Relaxed structures: amorphous Sb25As5Te45Se25

A learned potential made each cell by melting and quenching, and DFT then relaxed it at 0 K.

A cell of the glass, with its volume free (5 As, 25 Sb, 25 Se and 45 Te atoms), relaxed in r2SCAN+rVV10:
100
Lattice="14.9763 0 0 0 14.9763 0 0 0 14.9763" pbc="T T T"
Te 8.595 5.792 0.236
Se 11.919 8.189 0.294
Te 0.86 9.585 0.423
Te 3.094 7.837 0.599
Sb 11.827 5.663 0.939
Sb 9.813 2.343 1.095
Te 2.643 2.824 1.104
Te 6.625 12.854 1.442
Se 9.737 14.873 1.926
Te 13.098 2.578 2.139
Te 5.577 10.374 2.095
Te 14.315 5.942 2.359
Sb 12.256 14.212 2.386
Te 3.121 0.498 2.618
Te 8.659 7.544 2.624
Te 11.078 11.597 2.61
Te 5.021 4.67 2.72
Te 14.609 8.627 2.674
Sb 6.394 2.199 3.047
Te 3.086 11.186 3.034
Se 8.7 3.322 3.316
Se 0.16 12.89 3.278
Sb 0.569 0.491 4.026
Te 6.1 6.913 4.111
Se 0.836 3.552 4.349
Te 10.632 6.414 4.275
Te 11.967 2.903 4.695
Se 8.114 9.5 4.715
Te 12.116 10.538 4.917
Te 4.117 12.849 5.039
Se 8.293 13.338 4.972
Te 12.253 0.019 5.249
Te 3.163 6.786 5.192
Sb 3.221 3.981 5.518
Sb 14.226 12.507 5.744
As 8.674 0.546 5.859
Te 6.041 1.494 5.909
Sb 8.229 5.139 5.933
Te 0.873 10.193 6.181
Te 13.475 6.211 6.433
Sb 6.674 11.635 6.403
Sb 14.329 3.54 6.459
Sb 9.773 8.646 6.486
Se 1.335 14.56 6.471
Sb 10.629 12.592 6.941
Se 4.394 9.628 6.997
As 3.174 11.678 7.278
Te 5.919 3.91 7.406
Te 10.176 3.551 7.461
Se 8.176 6.983 7.783
Se 2.05 4.157 7.916
Sb 2.407 6.776 8.065
Te 5.344 13.482 8.126
Te 8.907 10.779 8.349
Te 9.215 14.881 8.331
Te 13.963 9.347 8.418
Sb 11.534 5.803 8.544
Sb 0.524 0.981 8.632
Te 12.951 12.288 8.777
Te 12.806 0.277 9.018
Se 4.781 6.325 9.113
Sb 5.849 8.74 9.375
Te 1.608 9.715 9.659
Se 13.096 4.185 9.862
Se 1.628 14.122 10.125
Sb 11.073 2.71 10.633
Se 1.249 6.029 10.76
As 7.271 14.11 10.761
Te 7.262 3.527 10.957
Se 13.362 8.268 10.987
Se 3.995 9.403 11.152
Te 9.579 5.021 11.333
Sb 4.369 12.279 11.281
Se 7.544 7.933 11.433
Se 7.022 11.763 11.393
As 0.621 8.229 11.681
Te 3.176 2.98 11.807
Se 9.441 14.522 11.77
Te 0.46 2.652 11.953
Te 10.924 10.658 12.02
Se 14.77 11.714 11.957
Sb 14.687 14.332 11.951
As 3.183 5.611 12.176
Se 5.278 14.8 12.205
Te 12.127 2.444 13.324
Sb 6.33 9.159 13.375
Te 6.342 3.385 13.524
Sb 9.979 8.07 13.51
Se 12.765 4.916 13.553
Sb 9.502 12.638 13.587
Sb 13.059 11.24 13.817
Te 3.53 11.669 13.898
Se 11.954 13.594 14.2
Te 1.725 5.698 14.41
Te 0.897 14.324 14.569
Te 7.513 1.21 14.754
Sb 0.202 2.048 14.772
Te 5.875 6.733 14.777
Se 8.468 9.738 14.821
Sb 4.619 14.114 14.785

A cell of the glass, with its volume free (5 As, 25 Sb, 25 Se and 45 Te atoms), relaxed in r2SCAN+rVV10:
100
Lattice="14.9305 0 0 0 14.9305 0 0 0 14.9305" pbc="T T T"
Te 0.112 3.622 0.02
Te 5.783 0.867 0.13
Te 7.806 4.757 0.271
Se 2.51 8.71 0.285
Sb 8.586 11.072 0.27
Se 13.909 7.342 0.378
Sb 2.094 1.653 0.582
Sb 5.089 8.319 0.816
Te 8.292 14.886 0.796
Te 11.272 3.718 1.121
Te 8.477 8.508 1.393
As 12.756 1.571 1.588
Te 5.602 3.271 1.595
Te 3.838 12.018 1.838
Se 14.809 10.932 1.907
Te 0.598 14.692 1.969
Sb 2.201 5.587 2.139
Te 7.482 12.681 2.58
Te 4.935 6.212 2.929
Se 11.498 9.919 2.944
Te 2.811 2.901 3.044
Sb 12.804 12.228 3.006
Sb 9.112 2.27 3.108
Te 13.977 3.353 3.131
Se 11.137 0.534 3.173
Te 4.508 9.725 3.28
Se 11.818 6.449 3.365
Sb 14.043 7.811 3.783
Te 3.128 13.564 4.036
Sb 7.778 9.232 4.163
Se 0.913 5.942 4.427
Se 7.982 6.682 4.604
Te 9.011 13.244 4.852
Te 7.512 0.638 4.964
Se 10.285 9.827 4.953
Se 1.649 10.05 5.311
Te 0.118 0.516 5.519
Sb 12.471 2.242 5.471
Sb 10.446 6.606 5.533
Te 9.872 3.707 5.554
Se 13.114 12.307 5.577
Te 4.98 12.266 5.728
Te 4.081 5.153 6.054
Te 6.546 3.863 6.345
Te 13.266 8.124 6.515
Se 3.603 1.371 6.645
Se 4.536 8.363 6.707
Sb 1.298 2.798 6.945
Se 7.605 10.149 6.863
Se 13.451 4.208 6.984
Sb 14.647 10.585 7.068
As 3.144 10.28 7.163
Sb 14.184 14.268 7.933
Se 11.683 0.9 7.956
Te 0.805 6.801 8.031
Sb 3.996 13.779 8.106
Se 1.498 12.734 8.248
Sb 5.212 2.441 8.43
As 6.104 9.107 8.403
Te 6.879 0.079 8.515
Te 3.075 5.029 8.718
Te 9.185 12.495 8.662
Se 1.411 9.065 9.005
Te 10.133 9.86 8.951
Te 7.086 6.703 9.088
Sb 12.581 2.974 9.209
Se 9.913 3.7 9.244
Se 11.427 7.052 9.209
Te 0.456 1.516 9.378
Te 12.637 10.685 9.817
Te 4.758 11.874 10.266
As 9.467 1.135 10.471
Te 3.555 0.645 10.684
Sb 10.091 5.654 10.935
Sb 13.21 8.105 10.994
Te 4.144 8.317 11.229
Te 9.286 13.304 11.305
Sb 6.225 14.493 11.314
As 5.846 6.356 11.429
Sb 2.275 13.043 11.39
Se 7.566 1.996 11.693
Sb 12.487 13.919 11.87
Se 11.445 1.447 11.966
Te 0.919 3.772 12.218
Te 12.622 5.039 12.25
Te 7.735 10.031 12.165
Te 3.631 3.262 12.455
Se 14.89 14.872 12.564
Se 11.307 8.678 12.715
Te 0.114 10.346 12.71
Sb 2.138 7.304 13.036
Te 7.591 7.41 13.148
Se 2.969 13.331 13.862
Te 6.007 11.285 14.032
Te 9.415 2.839 14.053
Te 4.016 5.501 14.161
Sb 11.602 6.6 14.391
Sb 0.316 13.039 14.502
Te 11.979 13.071 14.477
Sb 13.188 9.962 14.819

A cell of the glass, with its volume free (5 As, 25 Sb, 25 Se and 45 Te atoms), relaxed in r2SCAN+rVV10:
100
Lattice="14.9817 0 0 0 14.9817 0 0 0 14.9817" pbc="T T T"
Te 3.263 6.058 0.066
Se 14.148 6.113 0.175
Sb 12.392 8.1 0.178
Se 10.744 11.091 0.315
Te 4.03 10.185 0.416
Te 14.782 11.243 0.572
Se 7.496 4.427 0.826
Te 11.755 3.141 1.022
Sb 5.767 2.563 1.295
Se 5.114 7.779 1.257
Sb 1.001 7.443 1.505
Sb 14.813 1.877 1.599
Sb 7.276 13.595 1.824
Te 7.617 9.74 1.948
Te 10.186 6.893 1.997
Te 2.178 0.252 2.23
As 11.02 0.865 2.27
Sb 2.103 11.609 2.283
As 9.94 10.827 2.555
Se 7.489 1.079 2.692
Se 13.275 14.978 2.666
Sb 13.1 11.331 2.908
Te 11.92 4.999 3.077
Te 1.542 5.234 3.34
Te 13.571 8.589 3.331
Se 9.329 13.056 3.337
Te 5.283 12.696 3.672
Se 5.174 3.679 3.757
As 4.151 5.904 3.845
Se 2.555 9.497 3.848
Se 0.182 12.346 4.273
Sb 8.345 4.516 4.613
Se 7.246 6.944 4.625
Te 10.439 1.587 4.703
Sb 5.115 0.203 4.99
Te 2.295 0.582 4.975
Se 11.479 10.969 5.513
Te 14.627 6.58 5.642
Sb 0.759 10.144 5.608
Te 12.926 2.673 5.703
Sb 11.068 8.168 5.81
Sb 14.178 0.161 6.116
Sb 8.38 10.647 6.209
Se 6.91 3.23 6.435
Te 3.795 6.098 6.439
Te 10.43 5.248 6.484
Te 0.586 4.08 6.772
As 13.12 11.848 7.039
Te 7.906 14.524 6.967
Sb 6.414 7.075 7.079
Te 5.761 9.862 7.128
Te 2.651 11.683 7.161
Se 12.134 14.042 7.296
Se 13.072 7.774 7.437
Te 5.212 14.01 7.598
Se 9.344 8.786 7.71
Se 8.9 12.464 8.044
Te 8.736 2.57 8.184
Te 0.741 0.555 8.53
Te 0.896 12.81 8.998
Se 4.916 2.953 9.129
Te 9.048 5.192 9.094
Se 12.427 10.799 9.075
Te 0.8 8.829 9.195
As 3.372 8.251 9.348
Se 11.733 1.961 9.471
Te 0.328 4.318 9.484
Sb 12.324 4.548 9.763
Sb 11.776 12.927 10.384
Sb 6.846 1.808 10.543
Sb 6.681 10.69 10.461
Sb 3.068 2.009 10.661
Te 7.146 7.938 10.826
Te 3.808 10.427 10.875
Se 3.233 6.539 11.043
Te 4.41 14.458 10.978
Te 10.994 7.443 11.094
Sb 0.263 7.228 11.506
Sb 13.166 1.669 11.648
Te 7.311 4.411 11.622
Te 9.99 11.117 11.663
Te 14.074 12.748 12.022
Te 13.027 9.017 12.084
Se 12.608 4.14 12.31
Te 8.735 13.46 12.69
Se 11.302 0.583 13.125
Sb 3.594 8.264 13.072
Te 3.902 3.018 13.187
Se 1.07 8.986 13.233
Te 6.642 11.662 13.26
Te 1.381 4.171 13.637
Te 6.471 7.516 13.588
Te 7.031 1.085 13.688
Te 2.528 12.1 13.679
Te 3.889 14.482 13.733
Sb 8.815 3.312 13.835
Te 10.302 6.671 13.839
Sb 8.604 9.579 14.238
Se -0.001 0.664 14.273
Sb 13.021 13.909 14.405

A cell of the glass, with its volume free (5 As, 25 Sb, 25 Se and 45 Te atoms), relaxed in r2SCAN+rVV10:
100
Lattice="14.9745 0 0 0 14.9745 0 0 0 14.9745" pbc="T T T"
Sb 10.861 1.057 0.096
Te 13.585 6.814 0.162
Sb 7.64 8.817 0.203
Se 5.886 13.317 0.563
Sb 1.933 1.431 0.668
Te 1.958 8.969 0.885
Te 13.276 10.676 0.955
Se 1.754 4.212 1.109
Sb 10.203 6.362 1.226
Sb 2.681 12.003 1.432
Sb 14.129 4.314 1.459
Se 7.671 6.625 1.682
Te 8.594 1.348 1.763
Te 4.871 1.244 1.99
Sb 8.073 13.159 2.022
Te 4.29 8.314 2.202
Se 7.995 10.351 2.293
Te 0.036 12.467 2.323
Te 12.526 1.14 2.361
Sb 14.148 8.417 2.443
Te 5.013 3.715 3.363
Sb 10.716 10.518 3.374
Te 11.46 7.679 3.497
Se 4.822 10.451 3.527
Sb 1.927 5.981 3.636
Te 2.758 13.742 3.836
Se 14.342 5.309 3.88
Te 10.073 4.263 4.008
Sb 10.261 1.343 4.076
Se 1.294 2.322 4.172
Se 10.552 13.377 4.197
Te 6.485 13.267 4.335
As 2.918 3.857 5.028
Sb 2.78 11.093 5.127
Te 13.121 10.844 5.226
Te 6.907 1.865 5.411
Te 5.084 6.784 5.477
Se 14.256 14.617 5.457
Se 9.248 10.058 5.578
As 1.378 0.665 5.944
Te 8.2 4.31 6.037
Te 2.415 7.625 5.963
Sb 8.806 12.853 6.037
Te 14.154 7.985 6.394
Se 12.081 2.576 6.596
Se 4.6 11.578 6.881
Te 10.419 6.647 7.075
Te 8.698 0.649 7.281
Te 14.84 5.376 7.332
Sb 11.361 10.219 7.327
Sb 13.323 0.595 7.759
Se 5.433 5.939 7.869
Te 0.511 11.954 7.918
Te 3.826 14.056 7.872
Se 0.571 2.018 7.957
Se 11.194 12.752 8.092
Sb 12.212 4.617 8.288
Sb 5.701 8.469 8.594
Te 14.274 9.628 8.785
Se 7.511 11.742 8.758
As 8.765 6.53 9.044
Sb 6.77 14.326 9.239
Te 3.34 1.58 9.406
Te 5.974 2.392 9.358
Se 3.302 9.084 9.362
Te 9.451 3.894 9.893
Sb 2.372 12.376 10.039
Te 0.442 6.305 10.191
Sb 9.675 12.064 10.255
Te 3.234 5.179 10.466
Te 11.364 1.478 10.561
Te 12.394 7.141 10.606
Te 13.492 3.234 10.75
Se 8.96 14.529 10.804
Te 9.773 8.076 10.896
Te 0.836 14.609 10.91
Se 6.432 8.06 11.084
Sb 5.748 11.061 11.356
Te 5.742 4.177 11.598
Te 13.227 10.831 11.745
Sb 3.789 7.965 11.824
Se 5.297 13.75 11.762
Te 12.153 13.352 12.227
As 12.455 5.125 12.402
Te 1.053 10.859 12.402
Te 9.968 4.495 12.58
Te 0.926 7.604 12.712
Se 7.937 11.122 12.761
Sb 2.177 4.799 13.184
Se 4.003 10.3 13.205
Te 3.477 2.024 13.304
Sb 7.388 13.828 13.386
Sb 0.211 13.766 13.548
Se 7.333 1.733 13.602
Te 14.486 1.596 13.951
Te 4.571 6.022 14.039
Se 2.706 13.854 14.422
Se 10.166 8.449 14.609
Te 10.622 13.176 14.697
As 5.562 2.727 14.803

A cell of the glass, with its volume free (5 As, 25 Sb, 25 Se and 45 Te atoms), relaxed in r2SCAN+rVV10:
100
Lattice="14.9829 0 0 0 14.9829 0 0 0 14.9829" pbc="T T T"
Se 5.205 6.976 0.281
Te 2.204 13.1 0.274
Sb 12.91 7.986 0.669
Sb 9.716 1.194 0.831
Se 6.955 1.451 0.826
Te 6.867 12.294 1.127
Te 10.712 12.646 1.297
Sb 0.516 4.809 1.372
Te 0.795 8.784 1.419
Te 12.76 5.205 1.966
Te 4.279 13.601 2.002
Sb 13.26 13.82 2.025
Se 7.358 4.73 2.342
Te 8.808 8.574 2.273
Se 12.516 1.271 2.576
Sb 5.309 3.13 2.658
Sb 5.96 7.172 2.769
Se 4.836 9.808 2.758
Te 1.374 2.477 2.89
Te 3.61 5.58 3.456
Te 12.078 9.239 3.523
Sb 7.271 10.893 3.638
Te 9.886 3.359 3.935
Te 14.795 9.165 4.029
Te 9.951 12.53 4.016
As 11.3 6.682 4.185
Te 8.209 14.881 4.177
Sb 1.58 12.261 4.293
Sb 3.347 8.919 4.781
Se 6.407 1.966 4.944
Sb 12.239 2.17 5.098
Te 6.119 13.273 5.147
Te 2.657 14.768 5.08
Te 13.456 5.728 5.185
Te 1.455 3.471 5.5
Te 14.224 12.718 5.808
Sb 0.084 0.521 5.946
As 8.252 3.153 5.993
Te 7.172 5.588 6.031
Te 4.459 4.53 6.06
Se 3.041 11.128 6.134
Se 11.328 0.05 6.279
Se 5.419 8.438 6.262
Te 10.267 7.161 6.675
Se 1.799 7.187 6.817
Te 8.966 10.242 6.884
Se 13.516 9.15 7.141
As 12.735 6.884 7.521
Te 7.579 12.615 7.548
Te 11 3.606 8.008
Sb 4.097 6.935 8.034
Sb 0.943 9.234 8.219
Te 14.606 3.92 8.296
Te 5.793 2.987 8.571
Te 0.211 0.498 8.825
Sb 11.526 0.912 8.766
Te 4.159 13.627 8.838
Te 7.649 8.843 8.874
Sb 0.331 12.597 8.947
Te 3.394 1.331 8.96
Se 12.722 12.281 9.203
Te 8.761 0.672 9.497
Te 2.116 4.436 9.452
Se 3.691 9.156 9.631
As 12.566 4.451 10.009
Se 0.139 7.662 10.197
Te 9.342 12.992 10.19
Te 11.635 8.607 10.432
Te 9.03 5.374 10.596
Te 4.911 4.076 11.009
Te 9.18 9.688 11.024
Sb 2.516 7.677 11.381
Se 12.184 2.557 11.475
Sb 12.914 13.525 11.516
Te 6.608 6.276 11.607
Se 0.39 12.621 11.675
Sb 4.25 13.359 11.683
Se 5.837 11.328 11.878
Se 6.239 0.042 12.123
Sb 9.524 2.529 12.121
Se 1.376 1.15 12.321
Sb 0.645 3.647 12.278
Sb 11.507 6.459 12.307
Sb 14.546 9.666 12.385
Sb 7.752 13.011 12.653
Se 2.095 9.587 13.071
Te 11.645 11.68 13.255
Se 9.982 0.177 13.421
Se 14.121 7.1 13.356
Te 2.886 4.955 13.655
As 6.656 2.935 13.939
Se 10.385 7.71 14.279
Se 14.317 3.312 14.571
Se 13.638 14.706 14.596
Te 10.118 3.777 14.728
Sb 7.368 5.493 14.721
Te 4.105 2.757 14.764
Sb 1.016 0.812 14.895
Te 8.228 9.844 14.924
Te 13.908 10.797 14.961

A cell of the glass, with its volume free (5 As, 25 Sb, 25 Se and 45 Te atoms), relaxed in r2SCAN+rVV10:
100
Lattice="14.9414 0 0 0 14.9414 0 0 0 14.9414" pbc="T T T"
Te 13.347 4.994 0.163
Sb 3.461 9.21 0.297
Sb 3.798 12.9 0.398
Te 14.376 14.158 0.472
Te 2.615 5.648 0.62
Se 6.356 9.16 0.633
Te 0.143 9.645 0.633
Te 9.566 5.539 0.672
Se 6.334 13.26 0.936
Sb 2.101 2.841 1.06
Se 7.198 2.157 1.34
Te 7.057 5.047 1.777
Te 0.074 6.41 1.963
Te 9.589 1.786 2.193
Se 3.467 11.044 2.203
Te 8.599 11.208 2.227
Sb 11.761 13.321 2.406
Te 1.37 14.448 2.481
Sb 11.54 4.676 2.562
Se 12.539 0.877 2.802
Te 6.226 7.689 2.892
Te 10.512 9.363 3.067
Se 3.994 3.661 3.328
Se 12.587 6.866 3.513
Se 5.031 14.753 3.709
Se 0.24 2.951 3.807
Te 9.151 13.35 3.856
Te 2.259 7.889 4.005
Sb 6.073 2.148 4.076
Sb 0.672 10.256 4.17
Se 13.196 12.606 4.413
Sb 14.337 0.149 4.527
Te 9.348 5.115 4.794
Te 9.4 2.251 4.922
Te 8.624 8.301 4.915
Sb 2.47 2.425 5.109
Sb 0.031 5.235 5.429
Te 6.102 11.308 5.362
Te 5.479 6.453 5.789
Se 2.026 11.606 6.002
Te 13.653 9.411 6.107
Sb 3.897 8.824 6.233
Sb 5.084 13.919 6.21
Se 12.886 3.884 6.347
Sb 11.545 6.112 6.403
Sb 8.5 12.074 6.537
Se 2.016 4.283 6.837
Se 7.535 14.487 6.941
Te 5.224 2.135 7.023
Te 11.813 0.695 7.312
Sb 14.753 12.196 7.319
Te 7.635 3.602 7.715
Te 9.324 8.479 7.718
Te 14.67 7.324 7.784
Te 1.174 14.829 7.811
Sb 6.676 6.875 8.368
Te 2.559 7.975 8.536
Te 11.564 13.164 8.455
Sb 13.887 1.997 8.852
Te 10.181 5.552 8.877
Se 5.21 8.962 8.912
Se 4.168 12.494 9.359
Te 4.558 5.063 9.704
Te 0.618 10.93 9.708
Te 7.779 11.925 9.907
Te 0.46 4.947 10.004
Se 11.359 10.286 10.033
Sb 6.089 14.237 9.973
As 6.501 3.225 10.11
Te 11.607 3.458 10.264
Sb 2.173 13.87 10.287
Te 9.035 0.857 10.385
As 12.319 7.258 10.55
As 9.954 13.354 10.647
Te 3.332 1.535 10.783
Se 14.221 0.536 11.04
As 13.28 5.111 11.502
Sb 13.324 11.275 11.499
Se 6.584 8.376 11.564
Te 7.981 4.383 11.872
Te 14.225 8.553 12.106
Sb 5.196 6.22 12.229
Te 2.863 7.86 12.193
Sb 9.851 9.804 12.195
Se 10.692 7.268 12.353
Te 12.208 14.778 12.508
Se 5.803 14.311 12.604
Te 1.692 5.333 12.775
As 2.461 0.917 13.191
Sb 8.551 1.401 13.173
Se 4.011 11.028 13.461
Sb 7.149 12.328 13.589
Se 0.702 2.513 13.678
Te 11.295 2.125 13.869
Te 7.72 7.792 13.851
Se 11.453 10.668 14.084
Te 0.603 12.062 14.071
Te 9.568 13.788 14.184
Sb 12.665 8.327 14.495
Se 4.13 1.943 14.617
